Relaxed structures from a DFT study of acetone adsorbed on Ir(111), with a quarter layer of O in fcc hollows (2×2)

They can include metastable forms and reference structures, such as a clean host or a free molecule. Learned potentials proposed many of the starting structures, and made any amorphous part.

A slab (C3H6Ir64O5), relaxed in r2SCAN+rVV10 with the first 32 atoms held:
78
Lattice="10.8437 0 0 -5.4218 9.3909 0 0 0 29" pbc="T T F"
Ir 0 1.565 5
Ir 2.711 1.565 5
Ir 5.422 1.565 5
Ir 8.133 1.565 5
Ir -1.355 3.913 5
Ir 1.355 3.913 5
Ir 4.066 3.913 5
Ir 6.777 3.913 5
Ir -2.711 6.261 5
Ir 0 6.261 5
Ir 2.711 6.261 5
Ir 5.422 6.261 5
Ir -4.066 8.608 5
Ir -1.355 8.608 5
Ir 1.355 8.608 5
Ir 4.066 8.608 5
Ir 1.355 0.783 7.213
Ir 4.066 0.783 7.213
Ir 6.777 0.783 7.213
Ir 9.488 0.783 7.213
Ir 0 3.13 7.213
Ir 2.711 3.13 7.213
Ir 5.422 3.13 7.213
Ir 8.133 3.13 7.213
Ir -1.355 5.478 7.213
Ir 1.355 5.478 7.213
Ir 4.066 5.478 7.213
Ir 6.777 5.478 7.213
Ir -2.711 7.826 7.213
Ir 0 7.826 7.213
Ir 2.711 7.826 7.213
Ir 5.422 7.826 7.213
Ir 1.359 2.345 9.402
Ir 4.071 2.349 9.381
Ir 6.782 2.344 9.398
Ir -1.351 2.351 9.379
Ir -2.704 4.691 9.38
Ir 0 4.691 9.379
Ir 2.718 4.692 9.376
Ir 5.423 4.692 9.382
Ir -4.063 7.044 9.382
Ir -1.349 7.042 9.398
Ir 4.067 7.043 9.399
Ir 1.358 7.052 9.404
Ir -5.415 9.386 9.376
Ir -2.71 9.386 9.381
Ir 0.011 9.384 9.396
Ir 2.705 9.385 9.402
Ir 0.053 1.595 11.634
Ir 2.652 1.599 11.634
Ir 5.475 1.617 11.623
Ir 8.08 1.611 11.622
Ir 1.356 3.85 11.633
Ir -1.353 3.911 11.56
Ir 4.066 3.912 11.559
Ir 6.778 3.855 11.632
Ir -2.661 6.289 11.632
Ir -0.066 6.284 11.623
Ir 2.771 6.275 11.613
Ir 5.371 6.289 11.633
Ir -1.373 8.536 11.624
Ir 4.083 8.549 11.615
Ir -4.066 8.608 11.559
Ir 1.366 8.601 11.638
O 4.073 0.779 12.829
O 1.347 5.48 12.85
O 9.479 0.787 12.85
O 6.778 5.477 12.85
O 1.13 8.779 13.733
H 3.711 8.144 14.344
H 2.745 6.687 14.432
C 1.67 8.47 14.801
C 2.908 7.659 14.908
H 5.539 0.129 15.821
H 3.209 7.522 15.944
C 1.017 8.956 16.05
H 7.149 0.185 16.604
H 0.783 8.102 16.692

A slab (C3H6Ir64O5), relaxed in r2SCAN+rVV10 with the first 32 atoms held:
78
Lattice="10.8437 0 0 -5.4218 9.3909 0 0 0 29" pbc="T T F"
Ir 0 1.565 5
Ir 2.711 1.565 5
Ir 5.422 1.565 5
Ir 8.133 1.565 5
Ir -1.355 3.913 5
Ir 1.355 3.913 5
Ir 4.066 3.913 5
Ir 6.777 3.913 5
Ir -2.711 6.261 5
Ir 0 6.261 5
Ir 2.711 6.261 5
Ir 5.422 6.261 5
Ir -4.066 8.608 5
Ir -1.355 8.608 5
Ir 1.355 8.608 5
Ir 4.066 8.608 5
Ir 1.355 0.783 7.213
Ir 4.066 0.783 7.213
Ir 6.777 0.783 7.213
Ir 9.488 0.783 7.213
Ir 0 3.13 7.213
Ir 2.711 3.13 7.213
Ir 5.422 3.13 7.213
Ir 8.133 3.13 7.213
Ir -1.355 5.478 7.213
Ir 1.355 5.478 7.213
Ir 4.066 5.478 7.213
Ir 6.777 5.478 7.213
Ir -2.711 7.826 7.213
Ir 0 7.826 7.213
Ir 2.711 7.826 7.213
Ir 5.422 7.826 7.213
Ir 1.36 2.344 9.402
Ir 4.071 2.349 9.38
Ir 6.781 2.343 9.398
Ir -1.352 2.35 9.379
Ir -2.703 4.69 9.38
Ir 0 4.691 9.379
Ir 2.719 4.692 9.377
Ir 5.423 4.692 9.382
Ir -4.063 7.043 9.382
Ir -1.35 7.042 9.397
Ir 1.359 7.05 9.402
Ir 4.067 7.043 9.399
Ir -5.415 9.386 9.377
Ir -2.71 9.386 9.38
Ir 0.012 9.384 9.396
Ir 2.704 9.383 9.404
Ir 0.057 1.594 11.633
Ir 2.656 1.595 11.634
Ir 5.47 1.611 11.617
Ir 8.087 1.608 11.613
Ir 1.358 3.846 11.634
Ir -1.352 3.91 11.561
Ir 4.068 3.91 11.559
Ir 6.78 3.855 11.63
Ir -2.66 6.287 11.632
Ir -0.069 6.282 11.62
Ir 2.778 6.278 11.623
Ir 5.37 6.29 11.635
Ir -1.372 8.537 11.623
Ir 4.082 8.542 11.624
Ir -4.064 8.607 11.557
Ir 1.358 8.616 11.638
O 4.071 0.773 12.847
O 9.489 0.777 12.849
O 1.353 5.484 12.833
O 6.778 5.477 12.85
O 1.294 8.33 13.734
H 6.033 1.512 14.345
H 7.773 1.351 14.448
C 1.286 8.95 14.803
C 6.836 1.033 14.915
H 1.065 7.084 15.816
H 6.804 1.361 15.951
C 1.135 8.143 16.048
H 0.24 8.478 16.581
H 1.983 8.337 16.711

A slab (C3H6Ir64O5), relaxed in r2SCAN+rVV10 with the first 32 atoms held:
78
Lattice="10.8437 0 0 -5.4218 9.3909 0 0 0 29" pbc="T T F"
Ir 0 1.565 5
Ir 2.711 1.565 5
Ir 5.422 1.565 5
Ir 8.133 1.565 5
Ir -1.355 3.913 5
Ir 1.355 3.913 5
Ir 4.066 3.913 5
Ir 6.777 3.913 5
Ir -2.711 6.261 5
Ir 0 6.261 5
Ir 2.711 6.261 5
Ir 5.422 6.261 5
Ir -4.066 8.608 5
Ir -1.355 8.608 5
Ir 1.355 8.608 5
Ir 4.066 8.608 5
Ir 1.355 0.783 7.213
Ir 4.066 0.783 7.213
Ir 6.777 0.783 7.213
Ir 9.488 0.783 7.213
Ir 0 3.13 7.213
Ir 2.711 3.13 7.213
Ir 5.422 3.13 7.213
Ir 8.133 3.13 7.213
Ir -1.355 5.478 7.213
Ir 1.355 5.478 7.213
Ir 4.066 5.478 7.213
Ir 6.777 5.478 7.213
Ir -2.711 7.826 7.213
Ir 0 7.826 7.213
Ir 2.711 7.826 7.213
Ir 5.422 7.826 7.213
Ir -1.352 2.348 9.382
Ir 1.361 2.347 9.398
Ir 6.779 2.347 9.399
Ir 4.07 2.354 9.403
Ir -2.704 4.69 9.376
Ir 0.002 4.69 9.381
Ir 2.724 4.688 9.397
Ir 5.416 4.688 9.403
Ir -4.062 7.046 9.379
Ir -1.351 7.04 9.402
Ir 1.36 7.044 9.38
Ir 4.07 7.038 9.398
Ir -5.414 9.386 9.38
Ir -2.711 9.386 9.38
Ir 0.008 9.387 9.377
Ir 2.712 9.387 9.382
Ir 0.051 1.592 11.632
Ir 2.642 1.587 11.622
Ir 5.49 1.582 11.621
Ir 8.081 1.594 11.635
Ir 1.34 3.842 11.625
Ir 6.793 3.847 11.622
Ir -1.353 3.911 11.558
Ir 4.068 3.921 11.638
Ir -2.656 6.289 11.633
Ir -0.056 6.292 11.634
Ir 2.758 6.307 11.615
Ir 5.376 6.303 11.614
Ir -1.354 8.542 11.634
Ir -4.063 8.605 11.561
Ir 1.357 8.605 11.559
Ir 4.068 8.55 11.63
O 4.065 0.789 12.833
O 1.357 5.47 12.846
O 6.776 5.471 12.85
O 9.489 0.781 12.85
O 4.092 3.635 13.735
H 3.127 6.096 14.428
H 4.876 6.174 14.359
C 4.097 4.256 14.804
C 4.04 5.734 14.912
H 4.19 2.382 15.822
H 4.066 6.061 15.949
C 4.166 3.444 16.052
H 5.059 3.732 16.615
H 3.308 3.681 16.686

A slab (C3H6Ir64O5), relaxed in r2SCAN+rVV10 with the first 32 atoms held:
78
Lattice="10.8437 0 0 -5.4218 9.3909 0 0 0 29" pbc="T T F"
Ir 0 1.565 5
Ir 2.711 1.565 5
Ir 5.422 1.565 5
Ir 8.133 1.565 5
Ir -1.355 3.913 5
Ir 1.355 3.913 5
Ir 4.066 3.913 5
Ir 6.777 3.913 5
Ir -2.711 6.261 5
Ir 0 6.261 5
Ir 2.711 6.261 5
Ir 5.422 6.261 5
Ir -4.066 8.608 5
Ir -1.355 8.608 5
Ir 1.355 8.608 5
Ir 4.066 8.608 5
Ir 1.355 0.783 7.213
Ir 4.066 0.783 7.213
Ir 6.777 0.783 7.213
Ir 9.488 0.783 7.213
Ir 0 3.13 7.213
Ir 2.711 3.13 7.213
Ir 5.422 3.13 7.213
Ir 8.133 3.13 7.213
Ir -1.355 5.478 7.213
Ir 1.355 5.478 7.213
Ir 4.066 5.478 7.213
Ir 6.777 5.478 7.213
Ir -2.711 7.826 7.213
Ir 0 7.826 7.213
Ir 2.711 7.826 7.213
Ir 5.422 7.826 7.213
Ir 0.015 0.008 9.371
Ir 2.719 0.001 9.388
Ir 8.139 0.002 9.379
Ir 4.071 2.349 9.388
Ir 6.78 2.344 9.402
Ir -1.353 2.362 9.415
Ir 1.362 2.361 9.43
Ir -2.691 4.684 9.409
Ir -0.007 4.689 9.392
Ir 2.715 4.688 9.381
Ir 5.429 4.691 9.382
Ir -4.045 7.042 9.377
Ir -1.338 7.037 9.433
Ir 1.357 7.048 9.387
Ir 4.087 7.052 9.399
Ir 0.006 9.388 9.384
Ir 2.774 6.296 11.524
Ir 0.058 1.547 11.617
Ir 2.666 1.604 11.645
Ir 5.467 1.591 11.637
Ir 8.058 1.573 11.634
Ir 6.742 3.849 11.631
Ir -1.369 3.901 11.593
Ir 1.342 3.918 11.606
Ir 4.033 3.938 11.563
Ir 0.008 6.248 11.601
Ir -2.69 6.315 11.619
Ir 5.395 6.295 11.629
Ir -4.057 8.611 11.566
Ir -1.34 8.55 11.636
Ir 1.365 8.571 11.563
Ir 4.087 8.575 11.626
O 4.076 0.786 12.86
O 9.473 0.795 12.864
O 6.78 5.461 12.859
O 0.75 5.127 13.261
O -1.278 3.973 13.549
C -0.205 4.584 14.201
H 0.897 2.748 14.379
H -1.217 6.47 14.376
C 0.531 3.544 15.032
C -0.722 5.749 15.03
H 1.373 4 15.553
H 0.099 6.239 15.553
H -0.158 3.112 15.756
H -1.448 5.378 15.753

A slab (C3H6Ir64O5), relaxed in r2SCAN+rVV10 with the first 32 atoms held:
78
Lattice="10.8437 0 0 -5.4218 9.3909 0 0 0 29" pbc="T T F"
Ir 0 1.565 5
Ir 2.711 1.565 5
Ir 5.422 1.565 5
Ir 8.133 1.565 5
Ir -1.355 3.913 5
Ir 1.355 3.913 5
Ir 4.066 3.913 5
Ir 6.777 3.913 5
Ir -2.711 6.261 5
Ir 0 6.261 5
Ir 2.711 6.261 5
Ir 5.422 6.261 5
Ir -4.066 8.608 5
Ir -1.355 8.608 5
Ir 1.355 8.608 5
Ir 4.066 8.608 5
Ir 1.355 0.783 7.213
Ir 4.066 0.783 7.213
Ir 6.777 0.783 7.213
Ir 9.488 0.783 7.213
Ir 0 3.13 7.213
Ir 2.711 3.13 7.213
Ir 5.422 3.13 7.213
Ir 8.133 3.13 7.213
Ir -1.355 5.478 7.213
Ir 1.355 5.478 7.213
Ir 4.066 5.478 7.213
Ir 6.777 5.478 7.213
Ir -2.711 7.826 7.213
Ir 0 7.826 7.213
Ir 2.711 7.826 7.213
Ir 5.422 7.826 7.213
Ir -1.351 2.348 9.383
Ir 1.359 2.345 9.396
Ir 4.071 2.349 9.383
Ir 6.781 2.347 9.399
Ir -2.703 4.689 9.375
Ir 0.001 4.692 9.387
Ir 2.718 4.691 9.38
Ir 5.422 4.691 9.383
Ir -4.064 7.046 9.379
Ir -1.353 7.04 9.394
Ir 1.359 7.045 9.386
Ir 4.071 7.041 9.398
Ir -5.415 9.387 9.379
Ir -2.709 9.386 9.386
Ir 0.008 9.386 9.382
Ir 2.713 9.388 9.384
Ir 0.058 1.599 11.634
Ir 2.643 1.604 11.634
Ir 5.485 1.604 11.634
Ir 8.069 1.603 11.637
Ir 1.355 3.839 11.633
Ir 6.779 3.85 11.632
Ir -1.356 3.913 11.56
Ir 4.069 3.912 11.56
Ir -2.662 6.289 11.612
Ir -0.064 6.298 11.637
Ir 2.776 6.296 11.635
Ir 5.365 6.295 11.633
Ir -1.356 8.54 11.633
Ir 4.067 8.539 11.634
Ir -4.065 8.606 11.561
Ir 1.357 8.608 11.56
O 4.064 0.793 12.821
O 9.487 0.783 12.831
O 1.361 5.473 12.821
O 6.778 5.479 12.847
O -0.686 7.446 14.322
H -2.41 4.946 14.721
H -3.715 7.225 14.723
H -0.636 5.013 14.948
C -1.621 6.911 14.897
H -2.76 8.72 14.953
C -1.589 5.451 15.242
C -2.864 7.677 15.244
H -1.76 5.305 16.312
H -3.077 7.601 16.313

A slab (C3H6Ir64O5), relaxed in rev-vdW-DF2 with the first 32 atoms held:
78
Lattice="10.9141 0 0 -5.4571 9.4519 0 0 0 29.1885" pbc="T T F"
Ir 0 1.575 5.033
Ir 2.729 1.575 5.033
Ir 5.457 1.575 5.033
Ir 8.186 1.575 5.033
Ir -1.364 3.938 5.033
Ir 1.364 3.938 5.033
Ir 4.092 3.938 5.033
Ir 6.821 3.938 5.033
Ir -2.729 6.302 5.033
Ir 0 6.302 5.033
Ir 2.729 6.302 5.033
Ir 5.457 6.302 5.033
Ir -4.092 8.664 5.033
Ir -1.364 8.664 5.033
Ir 1.364 8.664 5.033
Ir 4.092 8.664 5.033
Ir 1.364 0.788 7.26
Ir 4.092 0.788 7.26
Ir 6.821 0.788 7.26
Ir 9.55 0.788 7.26
Ir 0 3.15 7.26
Ir 2.729 3.15 7.26
Ir 5.457 3.15 7.26
Ir 8.186 3.15 7.26
Ir -1.364 5.514 7.26
Ir 1.364 5.514 7.26
Ir 4.092 5.514 7.26
Ir 6.821 5.514 7.26
Ir -2.729 7.877 7.26
Ir 0 7.877 7.26
Ir 2.729 7.877 7.26
Ir 5.457 7.877 7.26
Ir -1.361 2.365 9.441
Ir 4.097 2.364 9.443
Ir -2.723 4.723 9.441
Ir 0 4.722 9.441
Ir 2.735 4.723 9.438
Ir 5.458 4.723 9.443
Ir -4.09 7.089 9.444
Ir -5.452 9.448 9.437
Ir -2.727 9.448 9.442
Ir 1.368 2.362 9.47
Ir 6.825 2.359 9.466
Ir -1.36 7.088 9.464
Ir 1.366 7.098 9.463
Ir 4.093 7.088 9.466
Ir 0.011 9.446 9.458
Ir 2.72 9.445 9.466
Ir -1.362 3.938 11.634
Ir 4.093 3.938 11.633
Ir -4.093 8.665 11.633
Ir 0.05 1.604 11.705
Ir 2.675 1.607 11.707
Ir 5.504 1.624 11.697
Ir 8.138 1.618 11.697
Ir 1.365 3.883 11.706
Ir 6.821 3.885 11.704
Ir -2.683 6.328 11.704
Ir -0.061 6.32 11.694
Ir 2.784 6.314 11.688
Ir 5.411 6.329 11.706
Ir -1.385 8.6 11.693
Ir 4.111 8.612 11.682
Ir 1.377 8.659 11.715
O 4.099 0.783 12.926
O 9.547 0.794 12.944
O 1.356 5.521 12.944
O 6.823 5.513 12.943
O 1.076 8.753 13.82
H 3.073 6.991 14.359
H 3.719 8.607 14.655
C 1.619 8.457 14.9
C 2.981 7.871 15.019
H -0.125 9.204 15.902
H 3.216 7.597 16.054
C 0.829 8.722 16.143
H 0.65 7.767 16.664
H 1.417 9.35 16.831

A slab (C3H6Ir64O5), relaxed in vdW-DF2 with the first 32 atoms held:
78
Lattice="11.2731 0 0 -5.6365 9.7628 0 0 0 30.1484" pbc="T T F"
Ir 0 1.627 5.198
Ir 2.818 1.627 5.198
Ir 5.637 1.627 5.198
Ir 8.455 1.627 5.198
Ir -1.409 4.068 5.198
Ir 1.409 4.068 5.198
Ir 4.227 4.068 5.198
Ir 7.045 4.068 5.198
Ir -2.818 6.509 5.198
Ir 0 6.509 5.198
Ir 2.818 6.509 5.198
Ir 5.637 6.509 5.198
Ir -4.227 8.949 5.198
Ir -1.409 8.949 5.198
Ir 1.409 8.949 5.198
Ir 4.227 8.949 5.198
Ir 1.409 0.814 7.499
Ir 4.227 0.814 7.499
Ir 7.045 0.814 7.499
Ir 9.864 0.814 7.499
Ir 0 3.254 7.499
Ir 2.818 3.254 7.499
Ir 5.637 3.254 7.499
Ir 8.455 3.254 7.499
Ir -1.409 5.695 7.499
Ir 1.409 5.695 7.499
Ir 4.227 5.695 7.499
Ir 7.045 5.695 7.499
Ir -2.818 8.136 7.499
Ir 0 8.136 7.499
Ir 2.818 8.136 7.499
Ir 5.637 8.136 7.499
Ir -1.407 2.443 9.741
Ir 4.23 2.441 9.744
Ir -2.811 4.878 9.739
Ir 0 4.88 9.741
Ir 2.826 4.879 9.736
Ir 5.637 4.88 9.743
Ir -4.226 7.323 9.743
Ir -5.63 9.758 9.737
Ir -2.817 9.76 9.744
Ir 1.409 2.441 9.773
Ir 7.046 2.439 9.766
Ir -1.407 7.323 9.767
Ir 1.41 7.332 9.77
Ir 4.226 7.323 9.763
Ir 0.011 9.757 9.758
Ir 2.811 9.758 9.768
Ir -1.405 4.066 12.005
Ir 4.227 4.066 12.003
Ir -4.226 8.951 12.004
Ir 0.087 1.68 12.115
Ir 2.711 1.689 12.113
Ir 5.728 1.708 12.096
Ir 8.361 1.703 12.1
Ir 1.406 3.964 12.115
Ir 7.048 3.98 12.11
Ir 2.922 6.545 12.089
Ir -2.741 6.551 12.111
Ir -0.112 6.553 12.103
Ir 5.551 6.558 12.111
Ir -1.432 8.831 12.099
Ir 4.248 8.842 12.09
Ir 1.422 8.941 12.08
O 4.233 0.812 13.225
O 9.851 0.812 13.257
O 1.405 5.704 13.255
O 7.042 5.697 13.281
O 1.154 9.165 14.322
H 2.787 7.105 15.055
H 3.757 8.572 15.063
C 1.68 8.898 15.416
C 2.926 8.064 15.561
H 5.784 0.275 16.407
H 3.178 7.897 16.607
C 1.028 9.452 16.662
H 7.387 0.308 17.203
H 0.754 8.629 17.328
